Relaxed structures from a DFT study of interstitial H in amorphous InGaZnO4 (cooled at 270 K/ps)

They can include metastable forms and reference structures, such as a clean host or a free molecule. Learned potentials proposed many of the starting structures, and made any amorphous part.

A periodic cell (24 Ga, 24 In, 96 O and 24 Zn atoms), relaxed in r2SCAN:
168
Lattice="12.8664 0 0 0 12.8664 0 0 0 12.8664" pbc="T T T"
In 7.428 0.474 0.036
Zn 2.379 5.643 0.016
O 7.94 4.103 0.065
O 3.838 6.922 0.153
O 9.783 6.781 0.648
O 6.676 6.963 0.584
Zn 9.679 10.822 0.618
O 5.079 0.861 0.808
Ga 3.273 8.734 0.847
O 11.815 4.424 0.866
Zn 3.681 12.354 0.869
Zn 10.732 0.807 1.008
O 3.999 10.501 1.116
Zn 8.1 8.173 1.209
O 8.125 11.754 1.227
Ga 0.366 3.304 1.292
In 3.732 2.592 1.404
O 2.146 4.149 1.356
O 5.124 4.245 1.43
In 0.191 10.136 1.431
O 12.563 1.521 1.47
O 2.393 0.91 1.629
Ga 10.703 5.635 1.773
O 1.655 8.745 1.814
O 7.504 1.497 1.944
Zn 8.095 3.285 1.85
O 11.012 10.05 2.059
Zn 5.06 6.26 2.161
O 9.287 4.683 2.462
O 4.228 8.13 2.46
Zn 5.74 0.933 2.694
O 10.309 0.318 2.826
Zn 8.326 12.679 2.827
O 0.451 11.639 3.032
O 11.244 6.856 3.072
O 8.294 8.607 3.085
In 4.707 10.212 3.055
In 0.96 0.901 3.18
Ga 2.155 4.725 3.176
O 1.237 6.262 3.282
Zn 11.384 11.645 3.276
O 0.813 3.326 3.371
O 4.468 2.27 3.46
O 6.691 6.363 3.512
O 5.607 12.048 3.517
O 3.829 5.238 3.584
In 10.318 8.752 3.575
In 2.381 8.023 3.735
Ga 8.167 5.254 3.794
O 7.217 3.622 3.85
Zn 5.309 4.096 3.924
Ga 12.608 6.644 4.301
Ga 6.959 8.039 4.274
O 3.032 10.093 4.365
O 8.238 0.315 4.663
O 12.406 1.235 4.737
In 10.261 1.258 4.72
O 5.752 9.357 4.677
O 10.644 10.684 4.748
Zn 1.567 11.228 4.655
O 2.239 0.356 4.838
O 0.338 8.324 4.815
O 10.677 3.25 4.852
Zn 7.294 2.082 5.024
Ga 12.586 3.289 4.986
Zn 3.812 1.492 5.147
O 9.316 5.643 5.174
O 12.57 5.174 5.461
In 6.187 11.927 5.505
O 10.512 8.243 5.601
O 3.069 7.627 5.672
O 5.757 1.112 5.795
O 5.678 4.834 5.995
O 7.488 7.53 6.014
Zn 9.321 11.599 5.977
In 4.102 9.342 6.224
Ga 11.494 9.79 6.208
O 0.29 11.399 6.221
O 1.048 2.766 6.284
Ga 9.6 4.1 6.267
O 7.66 10.783 6.286
In 0.79 0.651 6.416
O 8.375 2.71 6.543
Ga 9.497 7.054 6.585
Zn 1.358 8.01 6.552
O 10.062 0.461 6.679
Ga 6.891 5.93 6.808
O 4.603 11.371 6.842
O 3.745 2.481 6.897
Ga 4.546 4.169 7.244
Ga 12.347 5.245 7.329
O 10.455 10.766 7.441
O 11.003 3.845 7.451
O 8.538 5.371 7.472
O 12.671 9.196 7.508
In 7.446 9.244 7.586
O 2.425 9.553 7.633
Ga 8.885 1.436 7.784
Ga 1.953 3.206 7.848
O 10.946 6.454 7.801
O 0.696 6.645 7.768
O 5.453 8.794 7.805
In 5.589 1.528 7.852
O 2.983 4.763 7.905
Ga 0.973 10.714 7.88
O 2.009 12.43 8.047
Zn 11.16 12.528 8.127
O 12.503 1.14 8.211
O 9.002 8.026 8.177
O 7.399 0.509 8.314
O 6.194 6.177 8.531
Ga 3.767 11.777 8.459
O 5.659 3.475 8.62
O 0.379 4.125 8.614
Ga 11.673 2.828 8.849
In 12.059 7.838 8.995
O 4.723 0.312 9.228
O 9.973 1.819 9.192
Ga 5.262 7.638 9.182
Zn 9.758 10.237 9.18
In 1.957 5.933 9.264
In 9.391 6.07 9.363
Zn 1.148 0.607 9.496
O 2.224 2.249 9.476
O 3.548 7.24 9.544
O 7.816 10.258 9.498
Ga 6.561 4.708 9.632
In 2.538 9.032 9.724
Zn 7.09 12.056 9.701
O 0.855 10.598 9.792
O 10.629 11.941 9.913
O 3.707 10.713 9.957
O 8.293 4.371 10.083
O 0.923 7.682 10.206
O 10.989 9.188 10.222
O 11.243 6.313 10.604
O 11.532 3.147 10.693
O 5.848 8.231 10.836
O 12.842 0.325 10.97
In 10.803 0.911 10.962
O 1.896 4.871 11.049
O 8.571 7.129 10.986
Zn 7.668 8.966 11.012
Ga 2.315 3.081 11.114
O 5.635 5.308 11.146
In 12.139 10.97 11.187
In 4.846 0.826 11.293
Zn 8.599 2.984 11.386
O 6.419 12.255 11.443
O 6.679 2.09 11.492
Zn 2.447 11.078 11.481
In 12.424 4.811 11.603
O 2.966 0.035 11.879
In 10.441 7.965 11.888
O 3.915 2.75 11.986
Ga 0.822 8.011 12.048
O 2.402 9.054 12.015
Ga 5.436 6.941 12.074
O 9.418 1.503 12.426
O 0.971 2.725 12.362
In 5.878 3.728 12.484
Zn 8.225 5.932 12.524
O 12.251 9.072 12.523
O 8.838 9.282 12.615
O 10.979 12.062 12.718
In 1.01 0.615 12.778
O 0.574 6.373 12.767
O 0.9 11.366 12.776

A periodic cell (24 Ga, 1 H, 24 In, 96 O and 24 Zn atoms, charge +1), relaxed in r2SCAN:
169
Lattice="12.8664 0 0 0 12.8664 0 0 0 12.8664" pbc="T T T"
O 0.609 6.256 0.031
Zn 2.409 5.54 0.057
O 11.237 11.695 0.146
O 3.943 6.737 0.175
O 6.695 6.809 0.5
O 9.74 6.696 0.682
Zn 9.681 10.665 0.724
Ga 3.25 8.704 0.837
O 11.638 4.261 0.873
O 5.202 1.06 0.982
Zn 9.016 3.002 1.028
O 3.95 10.528 1.023
Zn 10.86 0.534 1.058
Zn 8.141 8.024 1.16
In 3.568 2.508 1.293
Ga 0.256 3.222 1.334
O 5.241 3.955 1.334
O 8.163 11.71 1.257
O 2.063 4.066 1.367
In 0.107 10.205 1.365
O 12.644 1.382 1.478
O 2.474 0.68 1.633
O 7.872 1.593 1.686
O 1.566 8.692 1.717
Zn 4.184 12.441 1.724
Ga 10.569 5.511 1.834
Zn 5.185 6.252 1.889
Zn 6.212 2.358 2.214
O 11.021 9.89 2.182
O 9.092 4.485 2.352
O 4.136 8.056 2.402
Zn 8.299 12.791 2.791
O 10.313 0.245 2.902
O 8.361 8.463 3.029
In 4.668 10.005 3.045
O 0.423 11.626 3.04
In 0.996 0.924 3.233
O 11.236 6.62 3.159
O 0.5 3.301 3.336
Ga 2.216 4.314 3.26
H 4.603 4.433 3.411
O 4.012 5.208 3.356
Zn 11.371 11.556 3.362
O 5.253 11.947 3.38
O 3.206 2.708 3.49
Ga 7.685 4.818 3.547
O 1.461 5.966 3.516
O 6.489 6.341 3.502
In 2.232 7.997 3.614
In 10.357 8.587 3.625
O 6.633 3.326 3.777
Ga 12.697 6.408 4.277
Ga 7.088 7.978 4.256
O 2.95 9.972 4.364
O 8.121 0.414 4.637
O 5.71 9.138 4.63
Zn 1.575 11.248 4.636
O 0.414 8.112 4.741
In 10.199 1.223 4.767
O 12.34 1.215 4.807
O 10.501 10.676 4.807
O 2.186 0.32 4.909
Zn 4.553 6.283 4.886
O 10.574 3.233 5.023
Ga 12.488 3.229 5.048
Zn 3.641 1.696 5.09
Zn 7.181 2.139 5.152
O 8.365 5.095 5.201
In 6.022 12.037 5.332
O 3.253 7.5 5.501
O 12.449 5.111 5.567
O 10.594 8.182 5.641
O 5.531 1.162 5.69
O 5.556 5.124 6.031
O 7.653 7.639 6.001
Zn 9.189 11.667 6.035
O 7.499 10.857 6.102
In 4.091 9.358 6.19
Ga 11.388 9.896 6.244
O 0.259 11.408 6.201
O 1.004 2.739 6.31
Ga 9.497 4.077 6.359
In 0.727 0.628 6.494
Zn 1.354 7.974 6.487
Ga 7.18 5.893 6.569
O 8.194 2.764 6.732
O 9.925 0.525 6.779
O 4.555 11.368 6.819
O 3.704 2.567 6.901
Ga 9.584 7.366 6.911
Ga 4.576 4.236 7.279
O 12.651 9.175 7.339
Ga 12.325 5.382 7.411
O 8.844 5.673 7.448
In 7.348 9.429 7.542
O 10.388 10.851 7.493
O 2.41 9.428 7.557
O 10.892 3.99 7.671
In 5.449 1.497 7.795
Ga 1.999 3.234 7.803
O 0.779 6.699 7.783
O 5.41 8.819 7.756
Ga 0.975 10.651 7.798
Ga 8.713 1.425 7.901
O 2.985 4.83 7.866
O 11.061 6.681 8.035
O 1.981 12.337 8.108
O 7.219 0.421 8.226
Zn 11.072 12.56 8.215
O 12.402 1.156 8.264
O 9.003 8.444 8.251
O 6.312 6.207 8.353
Ga 3.764 11.71 8.482
O 5.668 3.461 8.561
O 0.432 4.197 8.572
Ga 11.903 2.898 8.789
Ga 5.3 7.586 9.072
In 12.236 8.093 9.073
O 4.702 0.261 9.232
Zn 9.688 10.237 9.242
In 1.989 5.925 9.306
O 2.172 2.256 9.423
O 9.536 1.757 9.493
Ga 6.586 4.78 9.473
In 9.651 5.839 9.472
O 3.587 7.244 9.524
O 7.708 10.343 9.523
O 0.692 10.289 9.631
Zn 1.46 0.438 9.746
Zn 6.882 12.077 9.719
O 8.289 4.311 9.758
In 2.519 9.021 9.783
O 3.694 10.676 10.013
O 10.622 11.959 10.03
O 0.96 7.572 10.318
O 10.961 9.205 10.294
O 11.594 3.099 10.597
O 5.912 8.141 10.747
O 11.298 6.187 10.793
In 10.933 1.015 10.93
Zn 8.491 2.738 10.863
O 8.661 7.059 10.902
Zn 7.729 8.899 10.915
O 0.006 0.227 11.013
O 5.666 5.233 11.034
Ga 2.275 3.011 11.094
O 1.896 4.813 11.067
In 12.199 10.931 11.187
In 4.772 0.765 11.328
O 6.693 1.928 11.382
O 2.79 0.128 11.481
O 6.282 12.168 11.533
In 12.481 4.714 11.685
O 3.906 2.712 11.941
In 10.479 7.9 11.92
Zn 2.91 11.027 11.903
Ga 5.451 6.859 11.953
O 2.492 8.895 12.016
Ga 0.859 7.901 12.179
In 5.953 3.623 12.32
O 0.942 2.654 12.37
Zn 8.285 5.843 12.391
O 8.096 3.972 12.489
O 12.28 8.969 12.543
O 9.659 1.428 12.564
O 8.834 9.191 12.603
O 1.082 11.226 12.705
In 1.102 0.472 12.818
In 7.486 0.361 12.856

A periodic cell (24 Ga, 1 H, 24 In, 96 O and 24 Zn atoms, charge +1), relaxed in HSE06:
169
Lattice="12.8664 0 0 0 12.8664 0 0 0 12.8664" pbc="T T T"
Zn 2.422 5.544 0.05
O 0.635 6.274 0.004
In 7.173 0.273 0.12
O 3.948 6.754 0.168
O 11.24 11.663 0.167
O 6.695 6.82 0.498
O 9.749 6.681 0.671
Zn 9.652 10.677 0.709
Ga 3.226 8.729 0.839
O 11.699 4.293 0.874
O 5.212 0.994 1.035
Zn 9.045 2.969 0.994
Zn 10.896 0.536 1.05
O 3.963 10.508 1.064
Zn 8.163 8.013 1.167
In 3.582 2.479 1.293
Ga 0.284 3.218 1.329
O 5.239 3.868 1.332
In 0.082 10.208 1.349
O 8.117 11.696 1.267
O 2.086 4.05 1.352
O 12.687 1.383 1.48
O 2.475 0.686 1.636
O 7.865 1.567 1.645
O 1.555 8.72 1.727
Ga 10.582 5.5 1.823
Zn 4.134 12.406 1.759
Zn 5.205 6.345 1.91
Zn 6.247 2.375 2.238
O 11.026 9.871 2.204
O 9.127 4.457 2.344
O 4.106 8.054 2.402
Zn 8.372 12.819 2.772
O 10.362 0.251 2.906
O 8.379 8.453 3.041
O 0.425 11.618 3.036
In 4.658 9.976 3.068
In 0.979 0.897 3.226
Ga 2.24 4.313 3.232
O 11.241 6.605 3.157
O 0.535 3.291 3.338
H 4.609 4.457 3.336
O 4.036 5.24 3.311
Zn 11.371 11.528 3.374
O 5.22 11.91 3.414
O 3.271 2.745 3.48
O 1.476 5.957 3.504
O 6.546 6.327 3.485
Ga 7.74 4.808 3.557
In 2.214 7.997 3.608
In 10.368 8.565 3.63
O 6.711 3.312 3.801
Ga 12.708 6.383 4.256
Ga 7.107 7.958 4.261
O 2.943 9.95 4.378
O 8.203 0.421 4.636
O 5.709 9.097 4.627
Zn 1.579 11.248 4.635
O 0.406 8.084 4.728
In 10.237 1.221 4.781
O 12.359 1.218 4.81
O 10.476 10.684 4.822
O 2.191 0.335 4.887
Zn 4.523 6.252 4.892
O 10.603 3.22 5.049
Ga 12.518 3.226 5.046
Zn 3.644 1.72 5.083
Zn 7.22 2.099 5.166
O 8.403 5.104 5.216
In 5.945 12.002 5.351
O 3.237 7.487 5.491
O 12.47 5.106 5.562
O 10.561 8.185 5.647
O 5.551 1.138 5.7
O 5.564 5.135 6.034
O 7.654 7.63 6.008
Zn 9.152 11.708 6.019
O 7.453 10.904 6.15
In 4.076 9.317 6.197
O 0.268 11.426 6.198
O 1.027 2.724 6.311
Ga 11.316 9.89 6.266
Ga 9.509 4.069 6.37
In 0.741 0.625 6.485
Zn 1.323 7.986 6.476
Ga 7.19 5.888 6.571
O 9.919 0.554 6.804
O 8.2 2.771 6.758
O 4.504 11.33 6.803
O 3.736 2.596 6.888
Ga 9.565 7.362 6.928
Ga 4.602 4.255 7.298
O 12.611 9.196 7.334
Ga 12.325 5.402 7.398
O 8.835 5.673 7.475
O 2.38 9.424 7.543
O 10.35 10.881 7.495
In 7.343 9.445 7.55
O 10.9 4.009 7.685
O 5.419 8.806 7.747
In 5.474 1.517 7.782
Ga 2.029 3.244 7.788
O 0.767 6.716 7.782
Ga 0.951 10.654 7.787
Ga 8.717 1.445 7.936
O 3.009 4.838 7.88
O 11.053 6.685 8.046
O 1.952 12.342 8.099
O 8.995 8.476 8.233
Zn 11.056 12.583 8.227
O 7.217 0.459 8.294
O 12.418 1.169 8.257
O 6.286 6.184 8.355
O 0.461 4.218 8.525
Ga 3.725 11.718 8.453
O 5.683 3.462 8.57
Ga 11.958 2.921 8.764
Ga 5.289 7.577 9.065
In 12.222 8.108 9.065
O 4.633 0.298 9.16
In 1.982 5.934 9.29
Zn 9.693 10.26 9.251
O 2.166 2.276 9.417
O 9.518 1.754 9.539
Ga 6.599 4.782 9.488
In 9.672 5.796 9.484
O 3.567 7.263 9.492
O 7.714 10.34 9.54
O 0.673 10.301 9.623
Zn 1.418 0.468 9.721
O 8.29 4.299 9.797
In 2.497 9.025 9.757
Zn 6.911 12.072 9.756
O 3.661 10.677 9.972
O 10.635 11.99 10.047
O 0.949 7.587 10.295
O 10.959 9.207 10.293
O 11.659 3.13 10.56
O 5.914 8.111 10.734
O 11.295 6.18 10.804
In 10.963 1.075 10.931
Zn 8.458 2.703 10.91
O 8.678 7.038 10.892
Zn 7.733 8.868 10.908
O 0.001 0.24 11.025
O 1.894 4.821 11.047
O 5.668 5.217 11.048
Ga 2.265 3.023 11.09
In 4.711 0.788 11.215
In 12.186 10.952 11.187
O 6.656 1.881 11.428
O 2.768 0.127 11.461
O 6.141 12.146 11.507
In 12.49 4.73 11.694
Zn 2.87 11.028 11.847
O 3.896 2.69 11.934
In 10.476 7.895 11.91
Ga 5.453 6.849 11.956
O 2.484 8.909 12.007
Ga 0.853 7.916 12.153
In 5.942 3.603 12.319
O 0.953 2.652 12.367
Zn 8.285 5.829 12.393
O 8.053 3.963 12.506
O 12.273 8.965 12.533
O 9.847 1.568 12.608
O 8.841 9.176 12.599
O 1.07 11.237 12.707
In 1.114 0.478 12.81

A periodic cell (24 Ga, 1 H, 24 In, 96 O and 24 Zn atoms, charge +1), relaxed in r2SCAN:
169
Lattice="12.8664 0 0 0 12.8664 0 0 0 12.8664" pbc="T T T"
In 7.42 0.407 0.034
O 0.582 6.245 0.022
Zn 2.392 5.556 0.051
O 3.911 6.759 0.114
O 6.677 6.796 0.473
Zn 9.634 10.708 0.627
O 9.72 6.702 0.665
Ga 3.287 8.724 0.788
O 11.644 4.263 0.919
O 5.188 1.084 0.995
Zn 9.007 3.02 1.012
O 3.838 10.636 0.964
Zn 10.818 0.584 1.056
Zn 8.087 8.043 1.127
In 3.565 2.56 1.334
O 8.133 11.745 1.261
Ga 0.273 3.238 1.394
O 5.268 3.991 1.364
O 2.066 4.085 1.365
In 0.191 10.092 1.428
O 12.604 1.39 1.465
O 2.442 0.76 1.662
O 1.638 8.594 1.723
Zn 4.125 12.482 1.706
O 7.848 1.65 1.774
Ga 10.588 5.549 1.814
Zn 5.128 6.218 1.896
O 11.021 9.938 2.105
Zn 6.178 2.404 2.187
O 4.309 8.193 2.258
O 9.118 4.486 2.353
Zn 8.312 12.801 2.797
O 10.322 0.264 2.899
O 8.295 8.499 2.998
In 4.612 10.066 3.033
O 0.427 11.59 3.035
In 0.933 0.889 3.229
Ga 2.314 4.442 3.236
O 3.704 5.754 3.205
O 11.125 6.676 3.178
Zn 11.364 11.557 3.311
O 0.592 3.198 3.355
O 1.18 5.882 3.425
O 5.201 11.995 3.377
O 3.43 2.922 3.535
Ga 7.794 4.951 3.522
O 6.516 6.326 3.493
In 2.336 7.723 3.555
In 10.287 8.658 3.579
O 6.643 3.368 3.856
Ga 7.026 8.013 4.238
H 5.85 3.764 4.265
Ga 12.574 6.468 4.324
O 2.932 9.896 4.351
O 8.179 0.43 4.638
O 5.695 9.211 4.632
Zn 1.583 11.192 4.626
O 0.476 8.108 4.708
In 10.236 1.218 4.789
O 12.344 1.193 4.829
O 10.491 10.657 4.756
O 2.202 0.329 4.87
Zn 4.505 6.125 4.869
Ga 12.532 3.246 5.041
Zn 3.6 1.744 5.069
O 10.607 3.225 5.078
O 8.374 5.046 5.215
Zn 7.25 2.04 5.252
In 5.938 12.001 5.335
O 3.262 7.432 5.54
O 12.387 5.123 5.597
O 10.582 8.162 5.598
O 5.541 1.167 5.673
O 5.573 4.973 5.95
O 7.611 7.619 5.968
Zn 9.184 11.671 6.029
O 7.481 10.894 6.088
In 4.064 9.319 6.168
Ga 11.383 9.868 6.199
O 0.279 11.409 6.175
O 1.026 2.743 6.302
Ga 9.519 4.071 6.404
In 0.766 0.622 6.484
Ga 7.164 5.874 6.538
Zn 1.374 7.948 6.453
O 9.912 0.529 6.799
O 8.206 2.768 6.783
O 4.521 11.351 6.826
O 3.696 2.546 6.912
Ga 9.576 7.373 6.904
Ga 4.581 4.216 7.302
O 12.653 9.165 7.291
Ga 12.316 5.387 7.438
O 8.821 5.69 7.448
O 10.401 10.846 7.436
In 7.318 9.459 7.521
O 2.409 9.422 7.563
O 5.4 8.802 7.735
In 5.423 1.466 7.795
Ga 1.995 3.232 7.813
O 10.847 4.017 7.783
O 0.776 6.699 7.782
Ga 0.967 10.636 7.773
Ga 8.706 1.406 7.949
O 2.988 4.828 7.861
O 11.05 6.702 8.037
O 1.963 12.334 8.109
O 7.199 0.41 8.233
O 12.424 1.161 8.244
O 8.987 8.493 8.197
Zn 11.105 12.554 8.174
O 6.209 6.125 8.273
Ga 3.739 11.698 8.495
O 5.661 3.421 8.573
O 0.424 4.183 8.576
Ga 11.903 2.875 8.832
Ga 5.284 7.559 9.038
In 12.249 8.124 9.05
O 4.675 0.253 9.243
Zn 9.695 10.24 9.202
In 1.985 5.927 9.305
O 2.175 2.26 9.437
O 9.505 1.709 9.549
Ga 6.582 4.757 9.457
In 9.697 5.754 9.463
O 3.577 7.249 9.526
O 7.704 10.354 9.505
O 0.656 10.261 9.605
Zn 1.418 0.458 9.726
Zn 6.869 12.075 9.746
O 8.277 4.28 9.754
In 2.511 9.029 9.789
O 3.662 10.692 10.035
O 10.646 11.924 9.951
O 0.95 7.568 10.311
O 10.95 9.189 10.286
O 11.574 3.04 10.631
O 5.932 8.113 10.696
O 11.297 6.132 10.812
O 8.679 7.041 10.848
Zn 8.487 2.731 10.906
Zn 7.747 8.876 10.858
O 12.861 0.226 11.001
In 10.874 0.914 10.984
O 5.65 5.239 11
Ga 2.271 3.018 11.11
O 1.895 4.816 11.059
In 12.192 10.92 11.19
In 4.742 0.775 11.332
O 6.662 1.943 11.416
O 2.76 0.145 11.512
O 6.258 12.188 11.552
In 12.48 4.659 11.704
Ga 5.435 6.865 11.93
In 10.475 7.879 11.898
O 3.897 2.73 11.97
O 2.447 8.934 12.009
Zn 2.876 11.056 11.959
Ga 0.844 7.884 12.165
In 5.926 3.659 12.316
O 0.923 2.687 12.382
Zn 8.265 5.864 12.355
O 8.063 4.001 12.502
O 9.575 1.499 12.573
O 12.274 8.966 12.555
O 8.816 9.185 12.571
In 1.066 0.501 12.819
O 0.984 11.247 12.755
O 11.029 11.865 12.793

A periodic cell (24 Ga, 1 H, 24 In, 96 O and 24 Zn atoms, charge +1), relaxed in HSE06:
169
Lattice="12.8664 0 0 0 12.8664 0 0 0 12.8664" pbc="T T T"
Zn 2.4 5.553 0.035
O 11.1 11.77 0.018
In 7.212 0.366 0.119
O 3.919 6.756 0.116
O 6.68 6.796 0.472
Zn 9.613 10.707 0.626
O 9.729 6.692 0.658
Ga 3.248 8.733 0.797
O 11.687 4.283 0.909
Zn 10.864 0.562 1.036
Zn 9.029 2.993 0.988
O 3.853 10.609 0.971
O 5.199 1.058 1.051
Zn 8.103 8.025 1.14
O 8.115 11.761 1.25
In 3.57 2.534 1.318
O 5.257 3.953 1.35
O 2.086 4.068 1.345
Ga 0.294 3.234 1.382
In 0.152 10.118 1.394
O 12.649 1.389 1.461
O 2.451 0.749 1.649
O 7.83 1.651 1.748
O 1.607 8.635 1.733
Zn 4.104 12.457 1.732
Ga 10.601 5.539 1.801
Zn 5.131 6.218 1.911
O 11.032 9.901 2.148
Zn 6.182 2.435 2.228
O 9.146 4.466 2.345
O 4.24 8.171 2.279
Zn 8.384 12.841 2.77
O 10.373 0.269 2.898
O 8.314 8.491 3.013
In 4.592 10.027 3.047
O 0.428 11.599 3.025
In 0.943 0.885 3.221
Ga 2.34 4.429 3.208
O 3.739 5.707 3.221
O 11.131 6.652 3.179
O 0.607 3.203 3.347
Zn 11.367 11.531 3.328
O 1.219 5.884 3.399
O 5.174 11.946 3.394
O 3.425 2.889 3.503
Ga 7.846 4.948 3.527
O 6.569 6.314 3.468
In 2.314 7.742 3.551
In 10.3 8.629 3.594
O 6.69 3.377 3.893
Ga 7.038 7.994 4.239
Ga 12.6 6.436 4.289
H 5.944 3.803 4.352
O 2.926 9.89 4.369
O 8.255 0.438 4.627
O 5.69 9.175 4.626
Zn 1.575 11.197 4.618
O 0.464 8.079 4.698
In 10.278 1.216 4.794
O 12.37 1.203 4.827
O 10.466 10.671 4.779
O 2.203 0.337 4.86
Zn 4.468 6.115 4.895
Ga 12.558 3.241 5.034
Zn 3.597 1.758 5.065
O 10.63 3.214 5.086
O 8.412 5.065 5.223
Zn 7.279 1.996 5.257
In 5.866 11.963 5.345
O 3.239 7.434 5.532
O 12.418 5.115 5.582
O 10.54 8.174 5.613
O 5.561 1.134 5.681
O 5.585 4.978 5.947
O 7.606 7.608 5.972
Zn 9.146 11.707 6.014
O 7.433 10.938 6.135
In 4.048 9.292 6.177
Ga 11.308 9.87 6.229
O 0.283 11.431 6.18
O 1.052 2.728 6.3
Ga 9.53 4.062 6.399
Zn 1.343 7.964 6.444
In 0.775 0.621 6.479
Ga 7.171 5.87 6.541
O 9.906 0.554 6.812
O 8.21 2.775 6.787
O 4.479 11.318 6.822
O 3.733 2.573 6.897
Ga 9.549 7.37 6.919
Ga 4.611 4.235 7.321
O 12.612 9.188 7.288
Ga 12.313 5.408 7.416
O 8.808 5.689 7.47
In 7.309 9.477 7.533
O 10.355 10.874 7.452
O 2.379 9.422 7.556
O 5.407 8.787 7.725
In 5.441 1.479 7.782
Ga 2.024 3.243 7.797
O 10.863 4.033 7.763
O 0.76 6.716 7.776
Ga 0.946 10.643 7.766
O 3.013 4.834 7.872
Ga 8.709 1.429 7.965
O 11.039 6.708 8.043
O 1.943 12.337 8.109
O 12.425 1.174 8.233
O 8.966 8.51 8.189
Zn 11.081 12.575 8.19
O 7.2 0.45 8.291
O 6.174 6.102 8.272
O 0.448 4.205 8.525
Ga 3.707 11.699 8.48
O 5.68 3.417 8.58
Ga 11.949 2.903 8.791
Ga 5.265 7.552 9.032
In 12.23 8.142 9.04
O 4.63 0.276 9.187
Zn 9.688 10.264 9.221
In 1.975 5.939 9.283
O 2.171 2.275 9.426
Ga 6.589 4.761 9.467
In 9.699 5.751 9.472
O 3.55 7.271 9.494
O 7.7 10.354 9.524
O 9.496 1.732 9.566
O 0.634 10.274 9.598
Zn 1.405 0.472 9.723
O 8.278 4.291 9.785
In 2.482 9.037 9.778
Zn 6.887 12.075 9.776
O 3.638 10.687 10.012
O 10.645 11.967 9.988
O 0.929 7.58 10.287
O 10.941 9.196 10.283
O 11.633 3.078 10.584
O 5.925 8.082 10.687
O 11.281 6.129 10.824
O 8.685 7.034 10.849
Zn 8.463 2.715 10.93
Zn 7.735 8.857 10.864
O 12.855 0.242 11.017
In 10.913 1.001 10.956
O 1.892 4.822 11.032
O 5.656 5.223 11.014
Ga 2.263 3.028 11.1
In 4.699 0.795 11.242
In 12.18 10.942 11.191
O 2.75 0.142 11.493
O 6.646 1.913 11.453
O 6.156 12.188 11.54
In 12.485 4.68 11.704
Ga 5.438 6.853 11.939
In 10.466 7.883 11.892
Zn 2.884 11.049 11.947
O 3.894 2.712 11.953
O 2.44 8.917 12.001
Ga 0.83 7.893 12.141
In 5.925 3.644 12.318
O 0.935 2.684 12.372
Zn 8.267 5.854 12.36
O 8.042 3.99 12.511
O 12.262 8.96 12.541
O 9.719 1.556 12.592
O 8.813 9.173 12.576
O 1.001 11.246 12.739
In 1.082 0.496 12.813
O 0.602 6.254 12.86
